Relaxed structures from a DFT study of Mg on In's site in free-standing monolayer InSe

They can include metastable forms and reference structures, such as a clean host or a free molecule. Learned potentials proposed many of the starting structures, and made any amorphous part.

A slab (In71MgSe72, charge -1), relaxed in HSE06:
144
Lattice="24.2335 0 0 -12.1167 20.9868 0 0 0 21" pbc="T T F"
Se 0 2.288 7.804
Se 4.025 2.324 7.823
Se 8.072 2.332 7.796
Se 12.117 2.332 7.795
Se 16.162 2.332 7.798
Se 20.208 2.324 7.825
Se -2.017 5.82 7.811
Se 2.017 5.82 7.81
Se 6.056 5.825 7.797
Se 10.097 5.829 7.794
Se 14.138 5.829 7.795
Se 18.178 5.825 7.799
Se -4.038 9.325 7.797
Se 0 9.324 7.8
Se 4.038 9.325 7.796
Se 8.078 9.328 7.796
Se 12.117 9.329 7.795
Se 16.156 9.328 7.797
Se -6.06 12.827 7.796
Se -2.02 12.825 7.798
Se 2.02 12.825 7.798
Se 6.06 12.827 7.796
Se 10.101 12.831 7.798
Se 14.133 12.83 7.798
Se -8.086 16.33 7.808
Se -4.041 16.324 7.798
Se 0 16.324 7.797
Se 4.042 16.325 7.799
Se 8.086 16.33 7.81
Se 12.116 16.339 7.825
Se -10.135 19.843 7.803
Se -6.068 19.824 7.808
Se -2.021 19.821 7.794
Se 2.022 19.822 7.796
Se 6.069 19.824 7.81
Se 10.135 19.843 7.807
In 10.091 3.494 9.046
In 14.143 3.494 9.047
In 8.071 6.992 9.046
In 12.117 6.996 9.045
In 16.162 6.992 9.048
In -6.056 10.495 9.048
In 2.019 10.49 9.049
In 6.056 10.495 9.046
In 10.097 10.501 9.047
In 14.137 10.501 9.047
In -4.042 13.994 9.049
In 0 13.991 9.048
In 4.042 13.994 9.049
In -2.023 17.49 9.048
In 2.023 17.49 9.049
In -4.05 20.985 9.049
In 0 20.984 9.045
In -1.972 3.468 9.066
In 1.973 3.468 9.065
In 6.041 3.488 9.055
In 18.193 3.488 9.057
In -4.031 6.987 9.053
In 0 6.986 9.059
In 4.031 6.987 9.051
In -2.019 10.49 9.05
In -8.082 14.003 9.051
In 8.082 14.003 9.052
In 12.117 14.012 9.057
In -10.099 17.545 9.065
In -6.067 17.494 9.055
In 6.067 17.494 9.058
In 10.1 17.544 9.068
In -8.127 20.961 9.064
In 4.051 20.985 9.051
In 8.127 20.962 9.068
In 0.001 0 9.343
In 10.092 3.494 11.844
In 14.142 3.494 11.845
In -4.032 6.991 11.85
In 4.033 6.991 11.847
In 8.072 6.993 11.844
In 12.117 6.996 11.843
In 16.161 6.993 11.846
In -6.056 10.495 11.845
In -2.019 10.491 11.849
In 2.019 10.491 11.848
In 6.056 10.495 11.844
In 10.097 10.5 11.845
In 14.136 10.5 11.845
In -8.078 13.998 11.847
In -4.041 13.993 11.848
In 0 13.991 11.847
In 4.041 13.993 11.848
In 8.079 13.999 11.848
In -2.022 17.49 11.846
In 2.022 17.49 11.847
In -4.046 20.984 11.845
In 0 20.984 11.843
In 4.046 20.984 11.848
In -1.976 3.469 11.871
In 1.975 3.468 11.87
In 6.043 3.489 11.851
In 18.191 3.489 11.853
In 0 6.987 11.858
In 12.117 14.009 11.853
In -10.101 17.541 11.87
In -6.066 17.493 11.855
In 6.066 17.493 11.857
In 10.1 17.542 11.873
In -8.125 20.963 11.869
In 8.125 20.963 11.873
Mg -0.001 -0.001 12.221
Se 4.036 2.33 13.103
Se 8.078 2.332 13.099
Se 12.116 2.332 13.094
Se 16.155 2.332 13.101
Se 20.198 2.33 13.105
Se -2.026 5.836 13.104
Se 2.027 5.836 13.102
Se 6.059 5.83 13.1
Se 10.097 5.83 13.095
Se 14.135 5.83 13.096
Se 18.174 5.83 13.102
Se -4.041 9.33 13.101
Se 0 9.332 13.103
Se 4.041 9.33 13.099
Se 8.078 9.327 13.095
Se 12.117 9.327 13.096
Se 16.155 9.327 13.096
Se -6.057 12.823 13.1
Se -2.019 12.826 13.099
Se 2.019 12.825 13.098
Se 6.057 12.822 13.099
Se 10.097 12.825 13.101
Se 14.137 12.825 13.101
Se -8.075 16.314 13.101
Se -4.035 16.321 13.101
Se 0 16.323 13.098
Se 4.035 16.321 13.102
Se 8.075 16.313 13.103
Se 12.117 16.327 13.104
Se -6.049 19.823 13.1
Se -2.017 19.821 13.098
Se 2.016 19.821 13.099
Se 6.048 19.823 13.103
Se 0 2.393 13.202
Se -10.043 19.79 13.202
Se 10.044 19.79 13.206

A slab (In71MgSe72, charge -2, net moment 1 μB), relaxed in r2SCAN+rVV10:
144
Lattice="24.0428 0 0 -12.0214 20.8217 0 0 0 21" pbc="T T F"
Se -0.005 2.252 7.801
Se 3.987 2.301 7.812
Se 8.001 2.31 7.779
Se 12.015 2.31 7.777
Se 16.029 2.311 7.778
Se 20.045 2.303 7.808
Se -2.005 5.766 7.791
Se 1.996 5.768 7.791
Se 6.002 5.773 7.78
Se 10.011 5.779 7.776
Se 14.021 5.78 7.776
Se 18.03 5.774 7.779
Se -4.012 9.246 7.778
Se -0.006 9.245 7.782
Se 4.001 9.246 7.778
Se 8.01 9.249 7.777
Se 12.016 9.252 7.776
Se 16.022 9.251 7.777
Se -6.019 12.724 7.779
Se -2.011 12.721 7.78
Se 1.999 12.72 7.779
Se 6.01 12.723 7.776
Se 10.017 12.727 7.779
Se 14.016 12.727 7.779
Se -8.032 16.201 7.795
Se -4.018 16.194 7.781
Se -0.007 16.192 7.779
Se 4.007 16.194 7.781
Se 8.02 16.2 7.792
Se 12.017 16.208 7.812
Se -10.072 19.689 7.793
Se -6.03 19.667 7.795
Se -2.014 19.663 7.778
Se 2.002 19.663 7.776
Se 6.02 19.667 7.794
Se 10.065 19.691 7.796
In 12.016 6.937 9.049
In 6.004 10.409 9.049
In -0.005 20.816 9.05
In -1.963 3.437 9.074
In 1.952 3.438 9.073
In 5.99 3.457 9.063
In 10.005 3.463 9.051
In 14.025 3.463 9.05
In 18.042 3.457 9.061
In -0.005 6.926 9.062
In 3.995 6.927 9.056
In 8.003 6.933 9.051
In 16.029 6.934 9.051
In 20.039 6.927 9.055
In -2.009 10.403 9.054
In 1.998 10.403 9.054
In 10.012 10.415 9.051
In 14.02 10.415 9.052
In 18.028 10.408 9.051
In -4.016 13.881 9.055
In -0.005 13.878 9.053
In 4.006 13.88 9.052
In 8.015 13.889 9.054
In 12.016 13.895 9.063
In 16.018 13.888 9.056
In -2.014 17.349 9.053
In 2.002 17.35 9.052
In -10.027 17.406 9.076
In -6.026 17.353 9.063
In 6.016 17.353 9.063
In 10.016 17.406 9.072
In -8.072 20.792 9.074
In -4.024 20.818 9.056
In 4.014 20.817 9.054
In 8.062 20.795 9.071
In 12.019 20.815 9.362
In 5.992 3.458 11.849
In 10.008 3.464 11.84
In 14.025 3.464 11.838
In 18.041 3.457 11.846
In 3.997 6.932 11.842
In 8.004 6.934 11.84
In 12.016 6.937 11.837
In 16.029 6.934 11.839
In 20.036 6.931 11.841
In -2.009 10.404 11.843
In 1.998 10.404 11.842
In 6.005 10.408 11.837
In 10.012 10.413 11.839
In 14.02 10.414 11.84
In 18.028 10.408 11.839
In -4.016 13.88 11.844
In -0.006 13.877 11.841
In 4.005 13.879 11.841
In 8.011 13.883 11.841
In 12.016 13.893 11.848
In 16.021 13.884 11.842
In -2.012 17.349 11.842
In 2.001 17.35 11.841
In -4.018 20.818 11.842
In -0.005 20.817 11.838
In 4.008 20.817 11.84
In -1.969 3.437 11.867
In 1.957 3.44 11.865
In -0.005 6.926 11.851
In -10.028 17.4 11.869
In -6.023 17.353 11.852
In 6.014 17.353 11.852
In 10.016 17.4 11.865
In -8.069 20.796 11.867
In 8.057 20.797 11.865
Mg 12.017 20.814 12.224
Se 3.999 2.309 13.122
Se 8.011 2.311 13.121
Se 12.017 2.311 13.112
Se 16.023 2.31 13.119
Se 20.032 2.308 13.123
Se -2.016 5.785 13.119
Se 2.006 5.786 13.121
Se 6.006 5.781 13.119
Se 10.013 5.781 13.113
Se 14.02 5.78 13.112
Se 18.027 5.779 13.117
Se 16.023 9.249 13.113
Se -4.015 9.25 13.115
Se -0.005 9.252 13.118
Se 4.005 9.252 13.115
Se 8.01 9.251 13.112
Se 12.016 9.25 13.112
Se -6.017 12.718 13.116
Se -2.009 12.72 13.116
Se 1.999 12.721 13.115
Se 6.006 12.718 13.115
Se 10.012 12.72 13.119
Se 14.019 12.72 13.12
Se -8.019 16.182 13.118
Se -4.01 16.19 13.121
Se -0.005 16.192 13.115
Se 4 16.19 13.118
Se 8.009 16.181 13.119
Se 12.015 16.194 13.122
Se -6.008 19.667 13.118
Se -2.005 19.663 13.116
Se 1.997 19.663 13.116
Se 5.997 19.667 13.117
Se -0.006 2.365 13.216
Se -9.974 19.632 13.224
Se 9.962 19.632 13.22

A slab (In71MgSe72, charge +1), relaxed in HSE06:
144
Lattice="24.2335 0 0 -12.1167 20.9868 0 0 0 21" pbc="T T F"
Se 4.053 2.34 7.817
Se 8.084 2.333 7.804
Se 12.117 2.331 7.798
Se 16.149 2.333 7.804
Se 20.18 2.34 7.817
Se 0 2.507 7.793
Se -2.024 5.827 7.834
Se 2.024 5.828 7.834
Se 6.062 5.835 7.805
Se 10.099 5.831 7.797
Se 14.134 5.83 7.796
Se 18.171 5.834 7.804
Se -4.038 9.332 7.798
Se 0 9.321 7.811
Se 4.038 9.332 7.799
Se 8.077 9.328 7.799
Se 12.116 9.325 7.796
Se 16.156 9.328 7.798
Se -6.054 12.824 7.798
Se -2.019 12.825 7.804
Se 2.019 12.825 7.805
Se 6.054 12.824 7.799
Se 10.095 12.819 7.804
Se 14.138 12.819 7.804
Se -8.082 16.321 7.833
Se -4.045 16.326 7.81
Se 0 16.323 7.805
Se 4.045 16.326 7.811
Se 8.082 16.32 7.834
Se 12.116 16.306 7.817
Se -9.946 19.734 7.793
Se 9.946 19.733 7.794
Se -6.058 19.826 7.834
Se -2.016 19.818 7.798
Se 2.016 19.817 7.799
Se 6.058 19.825 7.834
In 0 0 8.034
In 8.106 0.006 9.066
In 12.117 0.001 9.056
In 16.127 0.006 9.066
In 4.126 0.063 9.135
In 20.108 0.063 9.136
In 2.117 3.542 9.136
In 6.096 3.52 9.07
In 10.108 3.505 9.057
In 14.126 3.505 9.056
In 18.137 3.52 9.069
In 22.116 3.542 9.135
In 0 7.008 9.085
In 4.058 7.017 9.067
In 8.089 7.001 9.057
In 12.117 6.996 9.053
In 16.144 7.001 9.056
In 20.175 7.017 9.065
In -6.059 10.493 9.055
In -2.02 10.496 9.061
In 2.02 10.496 9.062
In 6.059 10.493 9.057
In 10.098 10.481 9.057
In 14.135 10.481 9.056
In 12.117 13.947 9.069
In -4.037 13.989 9.061
In 0 13.991 9.06
In 4.036 13.989 9.062
In 8.068 13.964 9.067
In 16.165 13.964 9.065
In 10.108 17.382 9.136
In 14.125 17.382 9.135
In -6.048 17.483 9.084
In -2.017 17.488 9.061
In 2.016 17.488 9.062
In 6.048 17.483 9.086
In 4.071 0.02 11.931
In 8.105 0.005 11.864
In 12.117 0.001 11.856
In 16.128 0.005 11.865
In 20.162 0.02 11.932
In 2.052 3.515 11.932
In 6.085 3.513 11.873
In 10.106 3.505 11.857
In 14.127 3.505 11.857
In 18.148 3.513 11.873
In 22.181 3.516 11.932
In 0 7.01 11.882
In 4.056 7.017 11.865
In 8.088 7 11.857
In 12.117 6.996 11.854
In 16.145 7 11.856
In 20.177 7.017 11.864
In -6.06 10.493 11.855
In -2.021 10.498 11.861
In 2.021 10.498 11.862
In 6.059 10.493 11.857
In 10.099 10.482 11.857
In 14.135 10.482 11.856
In -4.036 13.988 11.861
In 0 13.991 11.859
In 4.036 13.988 11.862
In 8.068 13.965 11.865
In 12.117 13.96 11.873
In 16.165 13.965 11.864
In -6.046 17.482 11.881
In -2.015 17.488 11.861
In 2.015 17.488 11.862
In 6.046 17.482 11.882
In 10.098 17.452 11.932
In 14.135 17.451 11.931
Mg 0 0 13.036
Se 8.092 2.335 13.119
Se 12.117 2.331 13.112
Se 16.142 2.335 13.119
Se 6.068 5.84 13.119
Se 10.101 5.832 13.113
Se 14.132 5.832 13.113
Se 18.165 5.84 13.118
Se -2.038 5.862 13.127
Se 2.037 5.862 13.128
Se -4.043 9.338 13.119
Se 0 9.339 13.122
Se 4.042 9.338 13.12
Se 8.078 9.328 13.112
Se 12.117 9.323 13.113
Se 16.156 9.328 13.111
Se -6.051 12.817 13.119
Se -2.018 12.826 13.115
Se 2.017 12.826 13.116
Se 6.05 12.817 13.12
Se 10.093 12.812 13.119
Se 14.14 12.811 13.118
Se -8.059 16.291 13.127
Se -4.029 16.317 13.122
Se 0 16.321 13.115
Se 4.029 16.317 13.123
Se 8.059 16.291 13.128
Se -6.022 19.82 13.127
Se -2.008 19.818 13.119
Se 2.008 19.818 13.12
Se 6.021 19.82 13.128
Se 4.069 2.349 13.161
Se 20.164 2.35 13.161
Se 0 2.486 13.206
Se 12.117 16.287 13.161
Se -9.964 19.744 13.206
Se 9.963 19.744 13.207

A slab (In71MgSe72, net moment 1 μB), relaxed in HSE06:
144
Lattice="24.2335 0 0 -12.1167 20.9868 0 0 0 21" pbc="T T F"
Se 4.041 2.333 7.846
Se 8.078 2.331 7.836
Se 12.117 2.331 7.83
Se 16.155 2.33 7.837
Se 20.192 2.332 7.846
Se -2.021 5.835 7.841
Se 2.021 5.835 7.842
Se 6.058 5.831 7.836
Se 10.097 5.83 7.827
Se 14.136 5.829 7.827
Se 18.175 5.83 7.835
Se -4.038 9.331 7.831
Se 0 9.325 7.841
Se 4.038 9.331 7.833
Se 8.077 9.328 7.83
Se 12.116 9.328 7.827
Se 16.156 9.328 7.828
Se -6.056 12.825 7.832
Se -2.019 12.826 7.836
Se 2.019 12.826 7.837
Se 6.056 12.825 7.835
Se 10.096 12.826 7.838
Se 14.137 12.826 7.836
Se -8.074 16.32 7.843
Se -4.041 16.325 7.843
Se 0 16.323 7.838
Se 4.041 16.325 7.845
Se 8.073 16.319 7.845
Se 12.116 16.321 7.848
Se -6.053 19.819 7.843
Se -2.017 19.819 7.833
Se 2.017 19.819 7.834
Se 6.053 19.819 7.845
Se 0 2.363 7.92
Se -10.071 19.805 7.923
Se 10.069 19.804 7.921
In -0.001 0 9.073
In 4.085 0.02 9.133
In 8.087 0 9.092
In 12.117 0.001 9.087
In 16.147 0 9.094
In 20.148 0.02 9.133
In 2.06 3.528 9.131
In 6.065 3.502 9.094
In 10.1 3.5 9.084
In 14.134 3.5 9.084
In 18.168 3.502 9.094
In 22.173 3.527 9.131
In -4.043 7.004 9.09
In 0 6.997 9.102
In 4.043 7.004 9.092
In 8.081 6.997 9.084
In 12.117 6.996 9.081
In 16.153 6.997 9.083
In -6.059 10.493 9.084
In -2.02 10.495 9.09
In 2.02 10.495 9.091
In 6.059 10.493 9.087
In 10.097 10.491 9.085
In 14.136 10.49 9.084
In -8.073 13.984 9.092
In -4.038 13.99 9.091
In 0 13.991 9.092
In 4.038 13.99 9.094
In 8.073 13.984 9.095
In 12.117 13.984 9.096
In 10.091 17.439 9.134
In 14.141 17.439 9.134
In -6.058 17.489 9.104
In -2.018 17.489 9.092
In 2.018 17.489 9.094
In 6.057 17.488 9.106
In 4.064 0.008 11.924
In 8.088 -0.001 11.892
In 12.117 0.001 11.886
In 16.146 -0.001 11.893
In 20.17 0.008 11.925
In 2.039 3.515 11.923
In 6.064 3.501 11.895
In 10.1 3.5 11.883
In 14.133 3.5 11.883
In 18.17 3.501 11.895
In 22.195 3.515 11.923
In -4.043 7.005 11.89
In 0 6.997 11.903
In 4.043 7.005 11.891
In 8.081 6.997 11.883
In 12.117 6.996 11.88
In 16.152 6.997 11.882
In -6.059 10.493 11.883
In -2.021 10.495 11.889
In 2.021 10.495 11.89
In 6.059 10.493 11.886
In 10.098 10.49 11.884
In 14.136 10.49 11.882
In -8.071 13.983 11.891
In -4.038 13.989 11.89
In 0 13.991 11.891
In 4.038 13.989 11.893
In 8.072 13.983 11.894
In 12.117 13.985 11.897
In -6.057 17.488 11.904
In -2.017 17.489 11.891
In 2.017 17.489 11.893
In 6.057 17.488 11.907
In 10.092 17.464 11.926
In 14.142 17.464 11.925
Mg 0.002 -0.001 12.384
Se 8.086 2.334 13.141
Se 12.117 2.333 13.138
Se 16.148 2.334 13.142
Se 0 2.409 13.146
Se 6.064 5.836 13.141
Se 10.1 5.831 13.136
Se 14.134 5.831 13.136
Se 18.17 5.837 13.14
Se -4.042 9.335 13.143
Se 0 9.335 13.144
Se 4.042 9.335 13.145
Se 8.079 9.327 13.138
Se 12.117 9.325 13.136
Se 16.155 9.327 13.136
Se -6.053 12.818 13.143
Se -2.018 12.826 13.144
Se 2.018 12.826 13.145
Se 6.054 12.818 13.146
Se 10.095 12.817 13.143
Se 14.139 12.817 13.141
Se -4.032 16.319 13.146
Se 0 16.321 13.146
Se 4.032 16.319 13.148
Se -10.028 19.782 13.149
Se -2.011 19.82 13.145
Se 2.011 19.82 13.146
Se 10.031 19.783 13.147
Se 4.056 2.342 13.171
Se 20.177 2.343 13.172
Se -2.031 5.856 13.158
Se 2.031 5.855 13.159
Se -8.061 16.3 13.161
Se 8.062 16.3 13.163
Se 12.117 16.303 13.173
Se -6.03 19.818 13.161
Se 6.031 19.819 13.162

A slab (In71MgSe72, net moment 1 μB), relaxed in HSE06:
144
Lattice="24.2335 0 0 -12.1167 20.9868 0 0 0 21" pbc="T T F"
In 0 0 7.456
Se 0 2.583 8.077
Se -9.88 19.696 8.078
Se 9.88 19.695 8.077
Se 4.057 2.342 8.177
Se 8.089 2.335 8.195
Se 12.117 2.332 8.199
Se 16.145 2.335 8.195
Se 20.177 2.342 8.177
Se 6.067 5.837 8.195
Se 10.102 5.832 8.196
Se 14.133 5.832 8.196
Se 18.167 5.837 8.195
Se -2.042 5.856 8.203
Se 2.043 5.856 8.203
Se -4.043 9.34 8.188
Se 0 9.334 8.194
Se 4.044 9.34 8.188
Se 8.078 9.327 8.198
Se 12.117 9.323 8.196
Se 16.156 9.327 8.199
Se -6.049 12.815 8.188
Se -2.018 12.826 8.195
Se 2.018 12.826 8.195
Se 6.05 12.815 8.188
Se 10.095 12.814 8.195
Se 14.139 12.814 8.195
Se -8.066 16.29 8.203
Se -4.033 16.32 8.194
Se 0 16.321 8.195
Se 4.034 16.32 8.194
Se 8.066 16.29 8.203
Se 12.117 16.302 8.177
Se -6.023 19.827 8.203
Se -2.006 19.818 8.188
Se 2.007 19.818 8.188
Se 6.024 19.827 8.203
In 4.07 0.023 9.445
In 20.164 0.023 9.444
In 2.055 3.513 9.445
In 6.075 3.507 9.445
In 18.159 3.507 9.446
In 22.179 3.513 9.444
In 0 6.999 9.442
In -2.021 10.495 9.448
In 2.022 10.495 9.448
In -4.038 13.989 9.449
In 0 13.991 9.45
In 4.039 13.989 9.448
In 12.117 13.972 9.446
In -6.055 17.487 9.443
In -2.017 17.49 9.448
In 2.018 17.49 9.448
In 6.055 17.487 9.442
In 10.102 17.451 9.444
In 14.132 17.451 9.445
In 8.106 0.002 9.451
In 12.117 -0.001 9.452
In 16.128 0.002 9.452
In 10.103 3.503 9.452
In 14.131 3.503 9.453
In 4.055 7.018 9.451
In 8.085 6.997 9.452
In 12.117 6.995 9.454
In 16.149 6.998 9.453
In 20.179 7.018 9.452
In -6.057 10.494 9.453
In 6.058 10.494 9.452
In 10.099 10.486 9.452
In 14.135 10.486 9.453
In 8.066 13.966 9.451
In 16.168 13.966 9.452
In 4.057 0.015 12.243
In 8.1 0.003 12.247
In 16.134 0.003 12.247
In 20.177 0.015 12.243
In 2.042 3.505 12.243
In 6.069 3.504 12.246
In 18.165 3.504 12.247
In 22.193 3.505 12.243
In 0 7 12.24
In 4.053 7.013 12.247
In 20.181 7.013 12.247
In -2.021 10.494 12.249
In 2.021 10.494 12.248
In -4.039 13.989 12.249
In 0 13.991 12.248
In 4.039 13.989 12.248
In 8.07 13.97 12.247
In 12.117 13.979 12.247
In 16.165 13.97 12.247
In -6.054 17.487 12.24
In -2.018 17.49 12.249
In 2.018 17.49 12.248
In 6.055 17.487 12.24
In 10.102 17.466 12.243
In 14.132 17.466 12.243
In 12.117 -0.002 12.252
In 10.102 3.502 12.251
In 14.133 3.501 12.251
In 8.084 6.997 12.251
In 12.117 6.995 12.253
In 16.151 6.997 12.252
In -6.057 10.494 12.252
In 6.057 10.494 12.252
In 10.099 10.488 12.251
In 14.135 10.488 12.252
Mg 0.001 0 13.242
Se 4.051 2.338 13.506
Se 8.083 2.335 13.503
Se 12.117 2.331 13.505
Se 16.151 2.335 13.503
Se 20.184 2.338 13.506
Se 0 2.476 13.544
Se -2.032 5.845 13.484
Se 2.033 5.845 13.484
Se 6.064 5.832 13.503
Se 10.1 5.831 13.508
Se 14.134 5.831 13.509
Se 18.17 5.832 13.503
Se -4.04 9.336 13.511
Se 0 9.329 13.499
Se 4.041 9.336 13.511
Se 8.078 9.327 13.505
Se 12.117 9.325 13.509
Se 16.156 9.328 13.505
Se -6.051 12.82 13.511
Se -2.018 12.826 13.502
Se 2.019 12.826 13.502
Se 6.052 12.82 13.511
Se 10.098 12.819 13.503
Se 14.136 12.819 13.503
Se -8.071 16.304 13.484
Se -4.037 16.322 13.5
Se 0 16.322 13.502
Se 4.038 16.322 13.499
Se 8.072 16.304 13.484
Se 12.117 16.31 13.506
Se -9.972 19.749 13.544
Se 9.973 19.749 13.544
Se -6.038 19.825 13.484
Se -2.011 19.818 13.511
Se 2.012 19.818 13.511
Se 6.039 19.824 13.484

A slab (In71MgSe72, charge -1), relaxed in HSE06:
144
Lattice="24.2335 0 0 -12.1167 20.9868 0 0 0 21" pbc="T T F"
Se 0 2.29 7.807
Se 4.026 2.324 7.823
Se 8.072 2.333 7.801
Se 12.117 2.333 7.799
Se 16.161 2.332 7.802
Se 20.208 2.324 7.824
Se -2.018 5.82 7.811
Se 2.017 5.82 7.811
Se 6.056 5.825 7.802
Se 10.096 5.829 7.798
Se 14.137 5.829 7.799
Se 18.177 5.825 7.802
Se -4.039 9.325 7.798
Se 0 9.325 7.801
Se 4.039 9.325 7.799
Se 8.078 9.327 7.799
Se 12.117 9.328 7.799
Se 16.155 9.327 7.799
Se -6.06 12.826 7.798
Se -2.02 12.825 7.798
Se 2.021 12.825 7.799
Se 6.06 12.827 7.799
Se 10.1 12.83 7.802
Se 14.133 12.83 7.801
Se -8.085 16.329 7.81
Se -4.041 16.324 7.799
Se 0 16.324 7.798
Se 4.042 16.324 7.801
Se 8.085 16.329 7.812
Se 12.117 16.338 7.823
Se -10.134 19.842 7.807
Se -6.068 19.824 7.809
Se -2.022 19.822 7.797
Se 2.022 19.822 7.798
Se 6.068 19.824 7.811
Se 10.134 19.842 7.807
In 12.117 6.996 9.05
In -6.056 10.495 9.049
In 6.056 10.495 9.05
In 0 13.991 9.05
In 0 20.984 9.049
In -1.974 3.468 9.068
In 1.975 3.469 9.067
In 6.04 3.487 9.058
In 10.091 3.494 9.05
In 14.142 3.494 9.051
In 18.194 3.487 9.06
In -4.031 6.987 9.055
In 0 6.986 9.059
In 4.031 6.987 9.054
In 8.071 6.992 9.051
In 16.162 6.992 9.051
In -2.019 10.49 9.051
In 2.019 10.49 9.052
In 10.097 10.5 9.051
In 14.136 10.5 9.051
In -8.081 14.003 9.053
In -4.042 13.993 9.05
In 4.042 13.994 9.052
In 8.081 14.002 9.055
In 12.117 14.013 9.059
In -10.1 17.542 9.067
In -6.067 17.494 9.058
In -2.023 17.49 9.05
In 2.023 17.49 9.051
In 6.067 17.494 9.06
In 10.1 17.542 9.068
In -8.125 20.962 9.066
In -4.051 20.984 9.053
In 4.051 20.984 9.054
In 8.126 20.962 9.068
In 0 0 9.341
In 10.092 3.495 11.849
In 14.141 3.495 11.849
In 8.072 6.993 11.849
In 12.117 6.996 11.848
In 16.161 6.993 11.85
In -6.056 10.494 11.847
In 6.056 10.495 11.848
In 10.097 10.499 11.85
In 14.136 10.499 11.849
In -4.041 13.993 11.849
In 0 13.991 11.848
In -2.022 17.49 11.849
In -4.046 20.983 11.85
In 0 20.984 11.847
In -1.978 3.469 11.873
In 1.977 3.469 11.873
In 6.042 3.488 11.855
In 18.191 3.488 11.856
In -4.033 6.991 11.852
In 0 6.987 11.859
In 4.032 6.991 11.851
In -2.019 10.491 11.85
In 2.019 10.491 11.851
In -8.079 13.999 11.85
In 4.041 13.993 11.851
In 8.078 13.999 11.852
In 12.116 14.01 11.856
In -10.102 17.539 11.872
In -6.066 17.493 11.858
In 2.022 17.49 11.85
In 6.066 17.493 11.86
In 10.101 17.54 11.873
In -8.123 20.965 11.872
In 4.046 20.984 11.851
In 8.123 20.965 11.874
Mg -0.001 0 12.217
Se 4.036 2.33 13.109
Se 8.078 2.332 13.103
Se 12.116 2.332 13.1
Se 16.155 2.332 13.104
Se 20.197 2.33 13.11
Se -2.026 5.836 13.106
Se 2.026 5.836 13.105
Se 6.059 5.83 13.104
Se 10.097 5.83 13.1
Se 14.136 5.83 13.101
Se 18.174 5.83 13.105
Se -4.041 9.33 13.103
Se 0 9.331 13.105
Se 4.041 9.33 13.103
Se 8.078 9.327 13.1
Se 12.117 9.327 13.101
Se 16.156 9.328 13.1
Se -6.057 12.823 13.102
Se -2.019 12.826 13.101
Se 2.018 12.826 13.102
Se 6.057 12.822 13.104
Se 10.097 12.825 13.105
Se 14.136 12.825 13.104
Se -8.075 16.314 13.104
Se -4.036 16.321 13.103
Se -0.001 16.323 13.101
Se 4.035 16.321 13.105
Se 8.075 16.314 13.106
Se 12.117 16.326 13.11
Se -6.049 19.823 13.104
Se -2.017 19.821 13.101
Se 2.016 19.821 13.102
Se 6.049 19.823 13.106
Se 0 2.394 13.202
Se -10.044 19.79 13.2
Se 10.043 19.79 13.203
